Relaxed structures: amorphous Zn55Sn31Ga9In5 oxide

A learned potential made each cell by melting and quenching, and DFT then relaxed it at 0 K.

A cell of the glass, with its volume free (Ga4In2O58Sn13Zn23), relaxed in r2SCAN+rVV10:
100
Lattice="10.6647 0 0 0 10.6647 0 0 0 10.6647" pbc="T T T"
O 0.232 3.581 0.045
Zn 0.737 5.436 0.003
O 7.427 7.308 0.143
Zn 3.068 8.712 0.078
Zn 5.536 6.919 0.19
Zn 2.945 2.74 0.527
O 10.049 6.788 0.501
O 8.027 1.677 0.632
O 1.706 1.385 1.037
O 1.456 9.259 1.13
O 4.73 2.257 1.198
O 9.035 9.287 1.348
O 3.318 4.495 1.378
Sn 8.308 5.924 1.352
Zn 2.704 6.34 1.562
O 4.259 7.527 1.607
Zn 5.254 4.151 1.833
Zn 0.138 2.858 1.992
O 6.321 5.807 1.98
Sn 10.638 8.111 1.984
O 6.412 0.285 2.157
Sn 8.419 0.409 2.187
O 9.391 4.451 2.231
O 10.206 1.152 2.559
O 1.107 6.535 2.722
In 1.648 0.202 2.771
O 9.072 7.015 3.023
Sn 5.09 1.512 3.131
O 6.257 3.145 3.183
Zn 2.746 4.15 3.179
O 3.745 10.596 3.216
Sn 5.13 6.951 3.374
O 0.526 9.176 3.598
O 0.97 3.704 3.671
Sn 10.342 5.306 3.857
O 3.982 5.425 3.917
O 3.593 2.631 4.075
Zn 8.107 8.405 4.067
O 8.553 10.297 4.106
O 6.117 8.515 4.156
O 3.516 7.997 4.428
Zn 7.293 3.943 4.498
Zn 1.592 7.82 4.674
O 1.415 0.896 4.807
Sn 4.538 9.653 4.849
O 6.319 5.798 4.894
O 5.61 0.727 5
O 9.002 4.517 5.076
Zn 10.548 10.419 5.079
O 0.587 6.263 5.383
Sn 2.222 2.536 5.567
Zn 7.731 0.44 5.667
Ga 4.524 5.152 5.689
O 8.502 7.649 5.784
O 7.481 2.411 5.964
O 2.826 4.477 6.249
O 0.867 8.944 6.208
Sn 6.966 6.742 6.617
O 0.653 3.288 6.675
Zn 8.926 3.553 6.736
O 9.376 10.566 6.688
O 5.314 3.904 6.811
Ga 1.344 5.457 6.828
O 4.22 9.457 6.845
O 3.577 1.697 6.919
Sn 5.684 1.937 6.868
O 4.921 6.589 6.896
Zn 9.774 8.515 6.878
Zn 2.405 8.987 7.26
O 6.593 0.235 7.372
O 7.845 5.218 7.618
O 2.292 6.902 7.688
O 7.008 8.129 8.099
Ga 9.797 0.751 8.211
O 9.355 2.585 8.477
Zn 4.227 3.749 8.498
O 0.33 5.18 8.469
Ga 3.943 6.627 8.509
Sn 5.578 9.534 8.462
Zn 2.915 0.829 8.57
O 0.962 1.165 8.597
Sn 0.738 3.165 8.726
O 9.733 7.784 8.723
O 5.927 2.6 8.946
Zn 9.155 5.91 8.89
Zn 6.674 4.425 8.998
Zn 0.993 7.723 9.137
O 1.998 9.442 9.144
O 2.669 3.123 9.29
O 4.432 0.217 9.527
O 4.952 5.379 9.506
O 4.515 8.09 9.512
O 9.72 10.376 9.702
Sn 8.446 8.836 10.018
O 6.83 9.962 10.029
O 8.159 4.785 10.289
Zn 0.912 0.019 10.427
O 2.149 6.711 10.376
Zn 8.955 3.038 10.485
In 6.058 1.168 10.634

A cell of the glass, with its volume free (Ga4In2O58Sn13Zn23), relaxed in r2SCAN+rVV10:
100
Lattice="10.7577 0 0 0 10.7577 0 0 0 10.7577" pbc="T T T"
O 0.863 9.932 0.02
Zn 6.598 5.466 0.244
O 8.63 6.235 0.245
Sn 6.768 10.305 0.204
Zn 1.317 1.047 0.291
O 1.001 6.132 0.337
O 5.367 0.869 0.785
O 10.155 1.083 0.757
O 2.698 1.986 1.055
O 3.093 8.224 1.078
O 6.102 8.516 1.171
Sn 9.807 9.881 1.168
Zn 9.489 2.761 1.514
O 10.108 4.599 1.638
O 10.584 8.09 1.581
O 2.762 4.684 1.816
O 7.945 10.527 1.926
Zn 9.404 6.54 2.002
Zn 1.038 5.424 2.218
Zn 5.889 1.879 2.314
O 6.352 5.702 2.315
O 7.776 2.578 2.45
Zn 4.473 5.259 2.61
Ga 6.561 7.606 2.692
Sn 2.825 2.951 2.806
Zn 3.409 8.774 2.796
O 4.796 3.283 3.037
O 8.264 7.261 3.335
O 10.115 10.164 3.25
Zn 7.255 4.277 3.361
O 10.31 1.954 3.462
Zn 0.978 0.479 3.602
Sn 8.524 0.863 3.559
O 0.986 6.725 3.588
Zn 0.308 8.482 3.639
O 5.108 8.321 3.749
O 2.64 1.344 3.895
O 2.004 9.486 3.865
O 1.462 3.943 4.134
O 6.471 0.997 4.157
O 3.87 5.638 4.497
Zn 5.796 9.955 4.721
O 7.948 3.651 5.041
Zn 0.042 2.849 5.052
O 7.593 9.294 5.058
Sn 1.484 5.714 5.21
Zn 4.387 7.296 5.335
In 8.697 7.428 5.396
Zn 3.622 1.514 5.544
O 8.732 1.1 5.596
O 10.199 5.812 5.681
Zn 2.469 9.286 5.701
O 10.189 8.858 5.931
O 4.172 10.411 5.857
Sn 6.9 2.139 5.967
Zn 4.325 4.473 5.991
O 5.004 2.713 6.103
O 2.413 7.343 6.051
O 7.462 5.99 6.236
O 2.053 1.772 6.685
Sn 8.431 10.144 6.683
Sn 8.879 4.615 6.769
O 2.326 4.777 6.812
O 10.498 3.335 6.866
O 5.086 8.199 6.92
O 6.631 0.36 7.1
O 4.756 5.555 7.547
O 1.772 9.623 7.457
O 7.615 3.153 7.626
Zn 6.303 6.799 7.551
O 8.076 8.343 7.603
Ga 0.076 8.986 7.698
Sn 5.018 10.037 7.722
Zn 3.064 6.584 7.767
Sn 1.568 3.273 7.956
O 9.843 10.571 8.026
Ga 2.069 0.518 8.083
O 9.162 5.613 8.55
O 3.784 0.486 8.753
O 0.983 1.577 9.138
Zn 4.904 4.462 9.089
O 10.618 7.861 9.145
O 3.357 3.267 9.227
O 2.868 7.685 9.274
O 1.052 4.438 9.415
Sn 8.524 7.511 9.373
Zn 9.74 1.11 9.483
Ga 7.541 2.743 9.466
O 6.595 6.837 9.491
O 5.661 9.424 9.498
O 7.709 0.943 9.764
O 9.238 3.169 10.145
Zn 4.101 1.771 10.338
O 6.236 3.684 10.261
Sn 10.129 4.986 10.276
In 4.69 7.742 10.446
O 8.493 9.206 10.509
Zn 2.674 4.817 10.58
O 4.478 5.678 10.747
Sn 1.416 8.019 10.676

A cell of the glass, with its volume free (Ga4In2O58Sn13Zn23), relaxed in r2SCAN+rVV10:
100
Lattice="10.6612 0 0 0 10.6612 0 0 0 10.6612" pbc="T T T"
Zn 3.421 10.121 0.462
Sn 8.037 4.851 0.582
Zn 5.707 7.192 0.691
O 5.194 0.052 0.849
O 7.055 2.966 0.874
O 9.542 6.231 0.938
O 1.223 0.343 0.956
Zn 2.755 4.363 1.027
Zn 0.517 2.257 1.28
O 10.25 8.896 1.332
O 6.948 8.576 1.385
Zn 5.536 1.785 1.562
O 2.798 8.837 1.734
O 4.171 3.102 1.858
O 2.134 5.976 1.969
Zn 8.593 7.885 1.963
O 4.709 6.443 2.081
O 7.165 5.546 2.226
Zn 8.096 2.286 2.414
O 9.824 1.597 2.454
O 1.504 3.313 2.61
Zn 5.36 4.649 2.578
In 0.256 5.861 2.632
Sn 1.137 9.692 2.558
Zn 6.073 9.838 2.581
O 6.761 0.945 3.086
O 9.596 4.314 3.09
Sn 3.298 7.361 3.072
Sn 3.074 2.671 3.636
O 9.293 6.873 3.615
O 2.321 0.345 3.689
O 6.923 3.439 3.701
O 1.233 7.86 3.683
Zn 10.546 2.852 3.937
O 4.872 8.936 3.871
Sn 8.004 5.175 4.04
O 10.462 10.088 4.046
O 4.044 4.401 4.108
O 8.053 9.129 4.339
Zn 8.505 0.389 4.38
O 4.423 1.561 4.572
Ga 6.152 2.122 4.778
Zn 3.933 10.348 4.832
O 6.446 6.228 4.884
Sn 9.912 8.355 4.872
Zn 6.457 8.202 4.953
Zn 1.031 0.686 5.114
O 3.599 6.918 5.083
O 1.722 2.739 5.176
O 9.846 1.651 5.344
O 6.975 0.801 5.744
Sn 4.783 5.352 5.679
O 8.676 4.457 5.782
O 0.836 5.565 5.872
Zn 1.972 7.107 6.082
O 5.793 3.544 6.172
O 9.1 7.451 6.428
O 0.813 8.663 6.372
Ga 1.658 4.025 6.463
O 3.789 10.066 6.822
Zn 9.851 5.716 6.85
O 1.251 0.657 7.045
O 6.514 8.578 6.998
O 3.276 4.767 7.062
Ga 7.19 10.388 7.189
Sn 7.4 4.024 7.28
Sn 10.086 1.513 7.356
O 9.033 10.404 7.355
O 5.611 5.794 7.6
O 0.45 3.367 7.741
Zn 4.677 8.529 7.786
Zn 9.698 8.66 7.804
Sn 1.945 9.6 7.824
O 8.39 2.398 7.859
O 2.866 7.752 7.948
Zn 4.475 0.759 8.223
O 8.39 5.516 8.21
O 3.613 2.419 8.596
Sn 4.498 4.189 8.643
Sn 7.048 7.047 8.575
O 6.317 0.381 8.711
O 6.306 3.457 8.926
O 0.548 5.907 9.122
Zn 2.402 6.374 9.158
O 0.457 9.005 9.236
O 0 1.237 9.334
O 8.54 8.15 9.343
O 2.924 10.576 9.333
Zn 1.96 1.752 9.369
Ga 0.158 4.123 9.456
O 5.582 8.208 9.528
In 7.628 1.954 9.749
O 3.613 5.229 10.057
Zn 10.162 7.262 10.087
O 9.258 3.604 10.286
O 6.706 5.913 10.251
Zn 6.67 9.737 10.389
O 1.437 3.307 10.54
Sn 10.232 10.344 10.544
O 8.324 0.218 10.647

A cell of the glass, with its volume free (Ga4In2O58Sn13Zn23), relaxed in r2SCAN+rVV10:
100
Lattice="10.6802 0 0 0 10.6802 0 0 0 10.6802" pbc="T T T"
O 10.549 6.114 0.228
O 0.547 9.123 0.193
O 5.728 9.081 0.3
O 3.007 10.441 0.293
O 4.36 2.267 0.408
O 2.844 7.599 0.606
O 10.386 0.934 0.723
Sn 5.006 4.239 0.666
O 8.214 9.142 0.806
In 6.859 7.33 1.211
O 5.139 6.172 1.276
O 8.343 2.622 1.377
O 3.112 4.579 1.352
O 0.359 3.746 1.592
O 8.278 5.669 1.699
Zn 2.206 9.122 1.738
Sn 9.934 9.575 1.689
Zn 3.942 0.748 1.843
Ga 3.329 6.338 1.96
Zn 6.792 9.937 2.003
Sn 10.327 5.912 2.221
Sn 10.046 2.125 2.344
O 5.974 3.744 2.347
Ga 6.823 2.115 2.395
Zn 2.145 3.369 2.445
O 5.778 0.709 2.521
O 9.757 7.809 2.747
O 8.893 0.29 2.824
O 1.524 6.453 2.843
O 3.611 9.59 2.999
O 0.811 9.887 3.005
O 6.515 8.319 3.07
O 2.873 1.726 3.211
In 7.649 4.596 3.374
O 9.733 4.693 3.767
O 3.897 6.453 3.921
O 7.629 2.575 4.072
Zn 4.706 8.514 4.067
O 10.619 2.033 4.202
Zn 2.373 10.678 4.158
O 1.942 4.131 4.302
Zn 10.617 8.596 4.401
Zn 7.467 7.778 4.648
Zn 9.396 0.385 4.667
O 6.964 5.868 4.741
Zn 3.381 2.843 4.816
Sn 1.983 6.129 4.877
Ga 0.162 3.737 5.074
O 5.131 3.595 5.29
Sn 5.156 5.699 5.465
O 1.308 7.869 5.499
O 9.056 8.091 5.55
Sn 6.57 2.085 5.724
O 5.626 7.933 5.769
O 2.902 10.025 5.88
O 5.233 0.64 5.978
O 7.903 0.571 5.978
O 0.484 5.339 6.016
O 10.466 10.347 6.125
O 2.522 2.27 6.425
O 3.356 5.844 6.431
O 10.173 2.943 6.722
Zn 10.069 6.743 6.664
Zn 5.879 9.619 6.809
Zn 1.394 9.304 6.981
Zn 9.411 1.171 7.059
Sn 3.547 0.721 7.183
Zn 9.158 9.255 7.179
O 7.199 2.992 7.398
O 5.773 5.4 7.405
O 8.513 5.931 7.532
Zn 8.869 4.082 7.626
Zn 1.068 2.205 7.693
O 7.363 8.886 7.985
O 10.546 8.118 8.086
O 1.816 0.302 8.226
Sn 6.895 6.898 8.204
O 4.585 2.236 8.304
Ga 5.737 3.754 8.366
Sn 3.385 6.205 8.397
O 4.722 10.241 8.525
O 2.522 8.153 8.695
O 9.623 0.581 8.838
O 4.964 7.382 8.875
O 1.551 5.691 9.015
O 4.126 4.588 9.361
O 1.313 2.605 9.59
Zn 3.141 2.857 9.613
O 9.35 3.664 9.576
Sn 0.821 7.48 9.73
Zn 5.32 1.118 9.782
Zn 7.331 9.612 9.802
O 7.566 6.731 10.028
Sn 4.002 8.914 9.98
Zn 1.215 0.387 10.065
O 6.565 3.922 10.055
O 7.132 0.832 10.206
Sn 8.842 1.802 10.159
Zn 0.591 4.303 10.215
Zn 8.238 4.977 10.506

A cell of the glass, with its volume free (Ga3In3O58Sn13Zn23), relaxed in r2SCAN+rVV10:
100
Lattice="10.6698 0 0 0 10.6698 0 0 0 10.6698" pbc="T T T"
O 6.124 6.507 0.128
Zn 3.995 0.056 0.225
Sn 6.55 1.667 0.225
In 0.528 3.621 0.282
O 9.335 7.08 0.365
Sn 4.2 7.027 0.511
O 10.084 9.976 0.471
O 5.553 3.539 0.571
O 2.566 3.278 0.817
Zn 0.556 7.18 0.925
O 7.992 4.76 1.009
O 2.267 10.597 1.116
O 7.045 8.634 1.443
O 5.568 0.286 1.472
Sn 7.826 6.726 1.581
Zn 9.433 0.611 1.671
O 7.845 1.77 1.744
O 0.691 5.33 1.717
O 10.604 2.283 1.795
Zn 1.89 1.689 1.856
O 3.989 5.612 2.017
O 3.877 8.284 1.997
Zn 8.818 3.338 2.178
Zn 5.698 4.463 2.245
Zn 2.448 4.479 2.516
O 0.871 8.01 2.706
Sn 2.414 9.399 2.918
Sn 6.559 9.994 2.933
O 6.472 6.13 3.023
O 9.004 7.205 3.278
O 8.574 10.224 3.336
O 2.503 2.581 3.531
Sn 0.001 6.013 3.534
O 0.877 10.645 3.518
O 9.46 4.352 3.635
Zn 10.12 9.099 3.624
O 3.772 0.025 3.706
O 5.611 3.339 3.728
In 4.472 6.83 3.752
Zn 4.5 1.791 3.985
O 1.875 5.695 4.155
O 5.922 8.504 4.197
O 6.321 0.586 4.502
Zn 7.427 7.129 4.561
O 3.152 8.261 4.596
Sn 1.139 1.605 4.706
Zn 8.247 0.8 4.924
O 9.814 1.841 4.91
Zn 4.518 9.612 5.162
O 4.236 5.306 5.402
O 0.279 8.536 5.463
Sn 9.599 3.795 5.571
Sn 5.838 4.069 5.575
O 10.07 5.834 5.573
Zn 2.444 4.545 5.712
O 0.991 3.343 5.79
Zn 1.999 7.292 5.774
O 7.639 3.253 5.96
O 6.782 5.858 5.95
O 4.802 2.382 6.138
O 8.127 8.108 6.233
O 1.853 0.671 6.29
Ga 9.836 7.456 6.429
Zn 6.037 0.944 6.51
Zn 0.919 9.797 6.89
O 7.867 0.733 6.958
O 4.594 10.356 6.962
O 2.164 5.886 7.163
Zn 3.349 1.397 7.358
Sn 6.959 7.112 7.543
O 2.189 8.376 7.518
O 9.741 3.569 7.598
O 5.013 7.524 7.576
Zn 8.093 2.501 7.793
Zn 4.025 5.739 7.757
Zn 0.898 2.987 8.024
O 2.789 3.096 8.055
O 10.307 7.107 8.152
Sn 3.854 9.06 8.288
O 10.368 9.97 8.402
Zn 8.462 10.33 8.386
O 5.229 4.501 8.619
Zn 9.672 5.281 8.642
O 7.815 5.649 8.601
Ga 1.503 6.757 8.778
O 7.63 8.461 8.92
O 2.743 10.593 9.058
O 0.694 5.013 9.459
O 7.576 2.879 9.562
O 3.246 6.341 9.627
O 0.605 1.854 9.668
Zn 9.711 8.377 9.68
O 4.85 1.428 9.78
In 3.839 3.289 9.812
O 7.399 0.096 9.975
Sn 6.744 4.678 9.98
Sn 0.939 10.528 10.007
O 1.255 8.16 10.107
O 4.785 8.902 10.11
Ga 6.668 9.134 10.373

A cell of the glass, with its volume free (Ga4In2O59Sn13Zn24), relaxed in r2SCAN+rVV10:
102
Lattice="10.8553 0 0 0 10.8553 0 0 0 10.8553" pbc="T T T"
Sn 10.445 8.954 0.104
Zn 10.092 4.612 0.25
Zn 7.33 6.101 0.236
O 1.027 2.448 0.422
O 1.122 7.738 0.591
Zn 7.433 9.026 0.74
Zn 10.13 1.519 0.826
Sn 7.215 3.025 0.817
O 3.396 10.839 0.889
O 3.015 4.971 1.108
Zn 5.405 0.471 1.254
Zn 5.192 7.684 1.597
O 7.432 7.251 1.686
Zn 1.84 3.537 1.786
O 0.157 5.147 1.832
O 9.506 9.058 1.837
O 6.953 1.426 2.042
O 9.056 3.141 1.998
Zn 1.742 6.549 1.964
O 6.164 9.663 2.066
O 6.416 4.21 2.196
Zn 4.54 4.623 2.372
O 3.358 8.341 2.614
Ga 3.168 10.157 2.626
O 10.012 0.848 2.953
O 5.091 6.388 3.094
Zn 8.791 7.724 3.102
Zn 10.766 9.812 3.114
O 1.567 10.82 3.166
O 3.367 3.391 3.28
Sn 10.024 4.413 3.438
O 4.552 0.312 3.462
Sn 8.309 1.753 3.487
Zn 6.809 5.62 3.476
O 0.807 3.177 3.61
O 8.68 5.869 3.771
O 1.931 6.076 3.944
Sn 6.257 10.034 3.971
Ga 0.835 1.354 4.124
Zn 4.255 1.977 4.379
In 3.745 7.213 4.398
O 10.505 8.427 4.413
O 7.738 8.744 4.489
O 8.98 3.103 4.751
O 7.337 0.618 4.872
Sn 2.267 4.133 4.884
O 5.125 8.925 5.125
O 5.742 2.778 5.272
O 10.566 5.207 5.264
Zn 0.585 7.044 5.34
O 2.433 2.033 5.365
O 3.879 5.177 5.591
O 6.819 5.674 5.594
O 0.032 0.834 5.698
Zn 9.339 9.214 5.727
Ga 8.705 5.529 5.846
Zn 6.766 7.63 5.89
O 2.562 10.224 6.317
Zn 5.526 4.434 6.409
O 3.452 7.654 6.38
Ga 6.53 1.607 6.466
Zn 9.776 2.271 6.538
O 8.822 7.259 6.608
O 1.831 4.25 6.877
Sn 1.702 0.961 7.024
Sn 4.286 9.472 6.961
O 5.167 0.532 7.241
O 1.002 6.747 7.216
O 9.09 4.292 7.264
Sn 2.913 5.995 7.353
O 8.15 1.62 7.464
Zn 0.07 5.008 7.49
O 9.085 9.854 7.495
O 6.216 8.52 7.551
O 5.994 3.024 7.91
O 0.353 2.021 8.042
O 4.874 5.647 8.146
Sn 8.583 8.167 8.413
In 7.947 3.387 8.723
O 3.833 8.697 8.774
O 2.85 0.747 8.851
Zn 8.573 0.334 8.952
Sn 4.679 1.829 8.976
Sn 5.453 7.398 9.115
O 3.236 3.275 9.201
O 7.416 6.81 9.244
Zn 1.264 3.145 9.345
O 2.737 6.095 9.365
O 0.199 4.762 9.49
O 10.223 7.652 9.458
Zn 0.978 6.625 9.743
O 5.566 0.518 10.147
O 8.514 9.543 10.087
Sn 4.055 4.783 10.197
Zn 4.203 9.886 10.213
O 8.474 1.886 10.332
O 5.46 3.199 10.593
O 8.192 4.473 10.557
Zn 1.929 0.743 10.663
O 5.616 8.624 10.73
O 5.322 6.138 10.844
O 0.165 10.817 10.77
